Relaxed structures from a DFT study of C on O's site next to interstitial H in HfZrO4 (Pc)

They can include metastable forms and reference structures, such as a clean host or a free molecule. Learned potentials proposed many of the starting structures, and made any amorphous part.

A periodic cell (CHHf24O95Zr24, charge -3), relaxed in DD-r2SCAN (20.5% exact exchange):
145
Lattice="-5.2573 -10.0683 5.0593 -5.2122 5.0342 -10.1186 5.2723 -5.0342 -10.1186" pbc="T T T"
Zr -0.109 -1.195 -17.676
O -1.361 -4.853 -16.421
O -1.416 0.01 -16.431
O -0.677 -2.23 -15.856
Hf -2.406 -6.215 -15.167
Hf 0.217 -3.88 -15.173
Hf -2.439 -1.202 -15.149
O -3.778 -5.183 -13.952
O -1.158 -4.852 -13.907
O -3.805 -0.196 -13.892
O -1.191 0.211 -13.917
O -4.445 -7.911 -13.42
O -4.491 -2.856 -13.406
O 0.725 -2.881 -13.367
O -1.882 -7.179 -13.339
O -1.881 -2.161 -13.338
Zr -5.437 -6.143 -12.671
Zr -0.116 -1.171 -12.65
Zr -2.772 -8.877 -12.649
Zr -0.106 -6.206 -12.635
Zr -2.738 -3.877 -12.636
Zr 2.508 -3.851 -12.644
Zr -2.763 1.161 -12.611
O -4.031 -10.209 -11.363
O -1.389 -9.87 -11.373
O -3.865 -5.288 -11.402
O 1.273 -5.226 -11.354
O -1.308 -4.811 -11.363
O 3.871 -4.846 -11.366
O -3.994 -0.184 -11.361
O -1.371 0.169 -11.374
O -6.197 -7.644 -11.306
O -3.316 -2.855 -10.859
O 1.923 -2.838 -10.886
O -3.344 -7.866 -10.765
O -0.692 -7.209 -10.829
O -0.664 -2.17 -10.795
O -5.895 -2.128 -10.75
O -3.307 2.161 -10.773
Hf -2.435 -11.228 -10.135
Hf 0.201 -8.89 -10.128
Hf -5.064 -8.825 -10.087
Hf -7.495 -6.211 -10.057
Hf -2.391 -6.168 -10.117
Hf 2.832 -6.181 -10.082
Hf -5.063 -3.946 -10.149
Hf 0.255 -3.851 -10.076
Hf -2.422 -1.191 -10.117
Hf -5.053 1.171 -10.108
H -5.544 -6.535 -9.577
O -3.814 -10.285 -8.868
O -1.189 -9.877 -8.89
O -3.805 -0.201 -8.855
O -1.19 0.194 -8.861
O -3.759 -5.181 -8.849
O 1.491 -5.19 -8.821
O 4.116 -4.871 -8.834
O -1.149 -4.841 -8.845
O -6.426 0.199 -8.848
O -6.472 -4.688 -8.726
O -1.916 -12.227 -8.335
O 0.711 -7.897 -8.314
O -1.904 -7.179 -8.294
O 3.343 -7.224 -8.315
O 0.749 -2.862 -8.26
O -1.906 -2.166 -8.313
O -7.193 -2.102 -8.252
O -4.547 2.132 -8.283
O -4.537 -8.006 -8.192
O -4.522 -2.863 -8.243
O -7.213 -7.172 -8.141
Zr -0.132 -11.248 -7.624
Zr -2.75 -8.882 -7.605
Zr 2.493 -8.906 -7.6
Zr -5.397 -6.211 -7.644
Zr -0.098 -6.181 -7.571
Zr -8.011 -3.86 -7.579
Zr -2.76 -3.846 -7.562
Zr -5.385 -1.198 -7.584
Zr -0.122 -1.165 -7.592
Zr -2.763 1.169 -7.594
Zr 2.611 -3.719 -7.44
O -1.355 -9.873 -6.382
O -3.997 -10.252 -6.338
O 1.244 -10.269 -6.341
O -9.247 -5.216 -6.307
O -3.997 -5.239 -6.319
O 1.218 -5.198 -6.278
O -6.622 -4.848 -6.274
O -1.385 -4.848 -6.3
O -4.006 -0.199 -6.308
O -1.415 0.189 -6.312
O -0.691 -12.262 -5.859
O 1.919 -7.89 -5.808
O -0.685 -7.203 -5.764
O -8.549 -2.855 -5.757
O -0.728 -2.183 -5.767
O -3.337 2.191 -5.781
O -3.28 -7.914 -5.74
O -5.93 -7.219 -5.729
O -3.321 -2.867 -5.733
O 1.863 -2.818 -5.693
O -5.932 -2.179 -5.736
Hf -2.433 -11.215 -5.13
Hf 0.195 -8.901 -5.089
Hf -7.66 -6.213 -5.052
Hf -5.06 -3.892 -5.061
Hf -2.434 -1.173 -5.055
Hf 0.189 -13.908 -5.031
Hf -5.038 -8.888 -5.049
Hf -2.43 -6.22 -5.039
Hf 0.172 -3.855 -5.037
O -1.214 -9.876 -3.916
O -3.82 -10.29 -3.821
O -9.041 -5.253 -3.785
O -3.815 -5.216 -3.799
O -6.435 -4.846 -3.778
O -1.206 -4.85 -3.778
O -3.811 -0.192 -3.784
O -1.197 0.189 -3.797
O -1.896 -12.277 -3.479
O -4.578 -7.894 -3.267
O -7.186 -7.19 -3.221
O -1.913 -7.19 -3.218
O -4.547 -2.874 -3.233
O 0.662 -2.897 -3.191
O -1.925 -2.154 -3.24
Zr -2.715 -8.968 -2.479
Zr -5.388 -6.233 -2.521
Zr -0.164 -6.242 -2.503
Zr -2.772 -3.851 -2.522
Zr -0.138 -1.168 -2.524
O -4.095 -10.215 -1.285
C -1.325 -9.932 -1.259
O -4.03 -5.199 -1.266
O -1.408 -4.833 -1.246
O -3.37 -7.841 -0.701
O -5.972 -7.21 -0.707
O -3.335 -2.835 -0.701
O -0.706 -2.174 -0.699
Hf -5.061 -8.906 -0.011
Hf -2.439 -6.218 0.009
O -3.835 -10.269 1.243
O -3.843 -5.206 1.239
O -4.559 -7.911 1.8

A periodic cell (CHHf24O95Zr24, charge +1), relaxed in r2SCAN:
145
Lattice="-5.2808 -10.1022 5.078 -5.2348 5.0511 -10.1561 5.2962 -5.0511 -10.1561" pbc="T T T"
Zr -0.094 -1.167 -17.781
O -1.353 -4.86 -16.481
O -1.336 0.196 -16.497
O -0.666 -2.191 -15.96
Hf -2.41 -6.207 -15.218
Hf 0.227 -3.872 -15.245
Hf -2.393 -1.148 -15.222
O -1.157 -4.848 -13.96
O -3.791 -0.182 -13.959
O -1.143 0.199 -13.965
O -3.788 -5.229 -13.926
O -4.534 -7.935 -13.399
O -1.908 -7.216 -13.424
O -4.522 -2.863 -13.371
O 0.838 -2.859 -13.44
O -1.866 -2.175 -13.42
Zr -2.752 -8.918 -12.701
Zr -0.135 -6.252 -12.698
Zr -5.387 -6.225 -12.68
Zr 2.472 -3.969 -12.7
Zr -2.736 -3.864 -12.667
Zr -0.106 -1.18 -12.689
Zr -2.749 1.186 -12.688
O -3.979 -10.307 -11.415
O -1.372 -9.905 -11.421
O 1.268 -5.251 -11.428
O -4.006 -5.242 -11.396
O -1.367 -4.869 -11.409
O 3.89 -4.855 -11.417
O -4.02 -0.186 -11.411
O -1.379 0.179 -11.425
O -3.315 -7.918 -10.86
O -0.69 -7.24 -10.86
O 1.96 -2.861 -10.905
O -0.686 -2.201 -10.875
O -3.339 2.179 -10.866
O -5.956 -7.236 -10.84
O -3.327 -2.862 -10.849
O -5.983 -2.191 -10.843
Hf -2.406 -11.257 -10.208
Hf -5.054 -8.925 -10.169
Hf 0.21 -8.91 -10.151
Hf 2.845 -6.223 -10.154
Hf -5.067 -3.877 -10.152
Hf 0.209 -3.88 -10.158
Hf -2.434 -1.172 -10.16
Hf -5.079 1.164 -10.151
Hf -2.43 -6.223 -10.148
O -3.775 -10.342 -8.88
O -1.215 -9.899 -8.896
O -3.813 -5.245 -8.88
O 1.45 -5.248 -8.897
O -6.43 -4.873 -8.87
O -1.178 -4.858 -8.892
O 4.08 -4.845 -8.895
O -3.824 -0.194 -8.894
O -6.457 0.174 -8.877
O -1.19 0.183 -8.908
O -1.558 -12.474 -8.368
O 0.723 -2.89 -8.362
O -1.933 -2.177 -8.35
O -4.561 -7.957 -8.347
O 0.701 -7.947 -8.303
O -7.211 -7.192 -8.313
O -1.925 -7.207 -8.324
O 3.354 -7.197 -8.345
O -4.588 -2.888 -8.326
O -7.299 -2.184 -8.327
O -4.565 2.169 -8.341
Zr -2.788 -8.903 -7.614
Zr 2.532 -8.87 -7.586
Zr -5.385 -6.256 -7.612
Zr -0.135 -6.223 -7.609
Zr -7.953 -3.928 -7.557
Zr -2.774 -3.876 -7.615
Zr 2.5 -3.868 -7.607
Zr -5.418 -1.186 -7.612
Zr -0.14 -1.204 -7.644
Zr -2.778 1.183 -7.635
Zr -0.078 -11.002 -7.496
O -1.418 0.149 -6.386
O -4.03 -10.284 -6.336
O -1.425 -9.851 -6.288
O -9.285 -5.235 -6.338
O -4.036 -5.249 -6.33
O 1.246 -5.228 -6.34
O -6.648 -4.875 -6.329
O -1.399 -4.864 -6.338
O -4.04 -0.194 -6.346
O 1.295 -10.189 -6.245
O -3.355 -7.892 -5.799
O 1.937 -7.86 -5.764
O -5.984 -7.248 -5.792
O -0.696 -7.213 -5.76
O -3.355 -2.89 -5.79
O 1.939 -2.874 -5.769
O -8.632 -2.82 -5.846
O -5.995 -2.208 -5.796
O -0.717 -2.215 -5.817
O -3.325 2.182 -5.784
O -0.676 -12.194 -5.663
Hf 0.18 -13.939 -5.07
Hf -2.446 -11.285 -5.054
Hf -5.08 -8.93 -5.079
Hf -7.729 -6.249 -5.076
Hf -2.449 -6.222 -5.075
Hf -5.073 -3.881 -5.069
Hf 0.189 -3.879 -5.082
Hf -2.459 -1.208 -5.101
Hf 0.194 -8.856 -4.995
O -1.254 0.06 -3.883
O -3.837 -10.283 -3.815
O -1.197 -9.892 -3.777
O -9.104 -5.227 -3.818
O -3.831 -5.246 -3.806
O -6.477 -4.862 -3.821
O -1.195 -4.859 -3.804
O -3.867 -0.236 -3.823
O -4.574 -7.943 -3.264
O -7.219 -7.22 -3.288
O -1.937 -7.223 -3.255
O 0.706 -2.854 -3.285
O -1.952 -2.205 -3.256
O -1.952 -12.252 -3.219
O -4.585 -2.905 -3.248
Zr -5.418 -6.233 -2.561
Zr -2.787 -8.927 -2.53
Zr -0.168 -6.215 -2.518
Zr -2.788 -3.88 -2.525
Zr -0.161 -1.195 -2.55
O -4.018 -10.361 -1.279
O -1.408 -9.906 -1.232
O -4.058 -5.25 -1.235
O -1.422 -4.868 -1.243
O -6.042 -7.26 -0.822
O -3.407 -7.918 -0.709
O -3.358 -2.86 -0.691
O -0.725 -2.193 -0.721
Hf -5.173 -8.964 -0.131
Hf -2.474 -11.267 0.011
Hf -2.497 -6.243 0.005
O -3.855 -10.149 1.266
O -3.834 -5.204 1.305
C -5.382 -7.887 1.796
H -5.358 -8.627 2.596

A periodic cell (CHHf24O95Zr24, charge -1), relaxed in r2SCAN:
145
Lattice="-5.2808 -10.1022 5.078 -5.2348 5.0511 -10.1561 5.2962 -5.0511 -10.1561" pbc="T T T"
Zr -0.099 -1.184 -17.761
O -1.358 -4.865 -16.492
O -1.362 0.186 -16.488
O -0.672 -2.195 -15.935
Hf -2.414 -6.224 -15.23
Hf 0.212 -3.886 -15.237
Hf -2.412 -1.175 -15.234
O -3.802 -5.24 -13.97
O -1.177 -4.859 -13.966
O -3.797 -0.21 -13.967
O -1.158 0.169 -13.973
O -4.532 -7.937 -13.396
O -1.907 -7.217 -13.412
O -4.544 -2.891 -13.407
O 0.716 -2.893 -13.417
O -1.909 -2.171 -13.411
Zr -2.744 -8.923 -12.672
Zr -5.374 -6.227 -12.706
Zr -0.121 -6.235 -12.693
Zr -2.752 -3.869 -12.69
Zr 2.493 -3.866 -12.698
Zr -0.117 -1.182 -12.698
Zr -2.764 1.18 -12.695
O -4.01 -10.296 -11.395
O -1.373 -9.919 -11.403
O -3.999 -5.247 -11.412
O 1.251 -5.237 -11.411
O -1.374 -4.861 -11.412
O 3.87 -4.856 -11.402
O -4.005 -0.206 -11.404
O -1.373 0.182 -11.42
O -5.917 -7.249 -10.901
O -0.685 -7.24 -10.863
O -3.311 -2.867 -10.862
O 1.938 -2.857 -10.856
O -5.945 -2.183 -10.862
O -0.687 -2.189 -10.864
O -3.301 -7.922 -10.847
O -3.31 2.182 -10.848
Hf -5.062 -8.929 -10.152
Hf 0.208 -8.924 -10.155
Hf -2.423 -6.225 -10.151
Hf -5.056 -3.878 -10.156
Hf 0.204 -3.874 -10.154
Hf -2.431 -1.172 -10.161
Hf -5.057 1.179 -10.156
Hf -2.415 -11.296 -10.148
Hf 2.835 -6.228 -10.141
O -3.812 -10.297 -8.888
O -1.178 -9.904 -8.89
O -3.791 -5.236 -8.887
O 1.451 -5.236 -8.882
O -6.395 -4.891 -8.902
O -1.173 -4.859 -8.888
O 4.082 -4.859 -8.875
O -3.811 -0.193 -8.883
O -6.444 0.202 -8.89
O -1.184 0.194 -8.897
O -7.134 -7.287 -8.377
O -7.174 -2.159 -8.365
O -1.941 -12.241 -8.302
O -4.534 -7.937 -8.345
O 0.715 -7.927 -8.336
O -1.912 -7.213 -8.332
O 3.333 -7.204 -8.307
O -4.548 -2.882 -8.338
O 0.711 -2.884 -8.336
O -1.922 -2.167 -8.344
O -4.553 2.16 -8.321
H -8.525 -6.037 -8.245
Zr -0.138 -11.272 -7.612
Zr -2.764 -8.922 -7.626
Zr 2.5 -8.918 -7.615
Zr -5.401 -6.243 -7.622
Zr -0.131 -6.225 -7.608
Zr -2.765 -3.865 -7.61
Zr 2.496 -3.864 -7.606
Zr -8.044 -3.844 -7.59
Zr -5.404 -1.184 -7.626
Zr -0.138 -1.179 -7.626
Zr -2.76 1.176 -7.605
O -4.021 -10.289 -6.352
O 1.243 -10.282 -6.337
O -1.392 -9.898 -6.335
O -4.028 -5.24 -6.337
O 1.238 -5.234 -6.326
O -6.664 -4.878 -6.334
O -1.394 -4.861 -6.334
O -4.024 -0.194 -6.336
O -1.378 0.168 -6.341
O -9.314 -5.242 -6.236
O -0.706 -12.287 -5.781
O -3.337 -7.909 -5.796
O 1.93 -7.913 -5.779
O -5.979 -7.244 -5.791
O -0.7 -7.235 -5.783
O -3.349 -2.861 -5.786
O 1.929 -2.865 -5.787
O -8.626 -2.84 -5.758
O -5.982 -2.201 -5.796
O -0.713 -2.199 -5.796
O -3.339 2.176 -5.772
Hf -2.443 -11.273 -5.089
Hf -5.082 -8.928 -5.098
Hf 0.186 -8.921 -5.079
Hf -7.722 -6.219 -5.061
Hf -2.448 -6.22 -5.083
Hf -5.086 -3.89 -5.077
Hf 0.191 -3.858 -5.053
Hf -2.454 -1.168 -5.086
Hf 0.183 -13.974 -5.05
O -3.837 -10.29 -3.846
O -1.201 -9.911 -3.828
O -9.089 -5.242 -3.762
O -3.829 -5.243 -3.813
O -6.46 -4.873 -3.8
O -1.206 -4.863 -3.817
O -3.865 -0.208 -3.813
O -1.289 0.246 -3.81
O -1.941 -12.259 -3.255
O -4.571 -7.932 -3.292
O -1.931 -7.209 -3.271
O -4.58 -2.893 -3.258
O -1.954 -2.167 -3.278
O -7.207 -7.222 -3.241
O 0.66 -2.953 -3.182
Zr -2.79 -8.911 -2.57
Zr -5.417 -6.262 -2.506
Zr -0.15 -6.228 -2.537
Zr -2.789 -3.873 -2.542
Zr -0.213 -1.148 -2.532
O -4.005 -10.287 -1.329
O -1.379 -9.876 -1.291
O -4.043 -5.226 -1.26
O -1.41 -4.863 -1.262
O -3.363 -7.887 -0.764
O -5.989 -7.258 -0.694
O -3.355 -2.852 -0.714
O -0.733 -2.193 -0.645
Hf -2.444 -11.246 -0.089
Hf -2.463 -6.233 -0.008
Hf -5.035 -8.998 0.055
C -3.867 -10.37 1.317
O -3.836 -5.22 1.26
O -4.57 -7.865 1.795

A periodic cell (CHHf24O95Zr24, charge -3), relaxed in r2SCAN:
145
Lattice="-5.2808 -10.1022 5.078 -5.2348 5.0511 -10.1561 5.2962 -5.0511 -10.1561" pbc="T T T"
Zr -0.108 -1.199 -17.745
O -1.369 -4.868 -16.478
O -1.427 0.009 -16.491
O -0.679 -2.239 -15.912
Hf -2.414 -6.236 -15.226
Hf 0.22 -3.892 -15.231
Hf -2.449 -1.207 -15.207
O -3.791 -5.204 -14.004
O -1.158 -4.865 -13.958
O -1.191 0.215 -13.97
O -3.817 -0.201 -13.944
O -4.47 -7.94 -13.469
O -4.516 -2.87 -13.456
O -1.894 -7.2 -13.389
O 0.725 -2.893 -13.416
O -1.893 -2.166 -13.387
Zr -2.784 -8.907 -12.699
Zr -5.46 -6.161 -12.721
Zr -0.104 -6.227 -12.684
Zr -2.748 -3.89 -12.686
Zr 2.521 -3.864 -12.693
Zr -0.115 -1.175 -12.7
Zr -2.774 1.163 -12.66
O -4.052 -10.243 -11.401
O -1.398 -9.902 -11.413
O -3.884 -5.307 -11.441
O 1.275 -5.245 -11.392
O 3.885 -4.862 -11.405
O -1.316 -4.826 -11.402
O -4.015 -0.185 -11.4
O -1.38 0.17 -11.413
O -6.219 -7.67 -11.346
O -0.695 -7.236 -10.868
O -3.331 -2.862 -10.899
O 1.933 -2.846 -10.923
O -3.359 -7.889 -10.802
O -0.666 -2.18 -10.832
O -5.922 -2.141 -10.789
O -3.321 2.171 -10.811
Hf -2.444 -11.266 -10.175
Hf 0.204 -8.92 -10.169
Hf -2.399 -6.188 -10.157
Hf -5.082 -3.962 -10.19
Hf -2.431 -1.196 -10.157
Hf -5.082 -8.855 -10.128
Hf -7.52 -6.236 -10.092
Hf 2.846 -6.201 -10.122
Hf 0.258 -3.864 -10.116
Hf -5.074 1.176 -10.148
H -5.576 -6.556 -9.612
O -3.825 -10.323 -8.9
O -1.189 -9.908 -8.923
O -3.773 -5.202 -8.883
O 1.503 -5.209 -8.852
O -1.15 -4.855 -8.877
O 4.138 -4.884 -8.867
O -3.817 -0.205 -8.887
O -6.449 0.202 -8.88
O -1.19 0.198 -8.893
O -6.496 -4.697 -8.759
O -1.927 -12.266 -8.366
O 0.71 -7.925 -8.346
O -1.916 -7.201 -8.325
O 3.355 -7.246 -8.347
O -4.545 -2.875 -8.274
O 0.748 -2.875 -8.291
O -1.918 -2.171 -8.345
O -7.227 -2.107 -8.282
O -4.57 2.137 -8.314
O -4.558 -8.032 -8.226
O -7.247 -7.193 -8.167
Zr -0.131 -11.285 -7.656
Zr -5.42 -6.231 -7.672
Zr -2.761 -8.911 -7.637
Zr 2.506 -8.937 -7.631
Zr -0.097 -6.203 -7.602
Zr -8.047 -3.873 -7.611
Zr -2.771 -3.858 -7.592
Zr -5.407 -1.202 -7.614
Zr -0.121 -1.168 -7.624
Zr -2.775 1.173 -7.625
Zr 2.619 -3.731 -7.47
O -4.018 -10.287 -6.357
O 1.247 -10.305 -6.362
O -1.364 -9.906 -6.403
O -4.018 -5.257 -6.339
O -9.291 -5.234 -6.327
O 1.219 -5.216 -6.297
O -6.653 -4.864 -6.295
O -1.395 -4.863 -6.319
O -4.027 -0.201 -6.328
O -1.424 0.19 -6.332
O -0.694 -12.305 -5.877
O -3.296 -7.937 -5.761
O 1.928 -7.914 -5.828
O -0.688 -7.231 -5.784
O -8.587 -2.862 -5.776
O -3.335 -2.873 -5.752
O -5.958 -2.189 -5.754
O -0.73 -2.192 -5.787
O -3.352 2.201 -5.8
O -5.957 -7.246 -5.747
O 1.874 -2.826 -5.712
Hf -2.443 -11.252 -5.153
Hf 0.192 -13.954 -5.052
Hf -5.058 -8.918 -5.069
Hf 0.197 -8.932 -5.112
Hf -7.692 -6.235 -5.073
Hf -2.439 -6.242 -5.059
Hf -5.081 -3.905 -5.082
Hf 0.174 -3.867 -5.057
Hf -2.443 -1.178 -5.076
O -1.217 -9.906 -3.93
O -3.832 -10.328 -3.835
O -9.076 -5.275 -3.798
O -3.827 -5.235 -3.813
O -6.459 -4.859 -3.793
O -1.206 -4.864 -3.791
O -3.823 -0.196 -3.797
O -1.197 0.193 -3.811
O -1.911 -12.314 -3.49
O -4.599 -7.923 -3.279
O -1.936 -2.16 -3.253
O -7.22 -7.213 -3.234
O -1.925 -7.213 -3.23
O -4.57 -2.885 -3.245
O 0.663 -2.908 -3.206
Zr -2.726 -9 -2.489
Zr -5.41 -6.254 -2.533
Zr -0.164 -6.264 -2.514
Zr -2.783 -3.864 -2.533
Zr -0.137 -1.171 -2.536
O -4.117 -10.248 -1.288
C -1.331 -9.965 -1.26
O -4.05 -5.218 -1.268
O -1.417 -4.85 -1.247
O -3.383 -7.868 -0.698
O -5.997 -7.237 -0.708
O -3.35 -2.842 -0.702
O -0.71 -2.184 -0.7
Hf -5.083 -8.936 -0.013
Hf -2.448 -6.24 0.007
O -3.847 -10.306 1.245
O -3.856 -5.226 1.244
O -4.584 -7.94 1.807
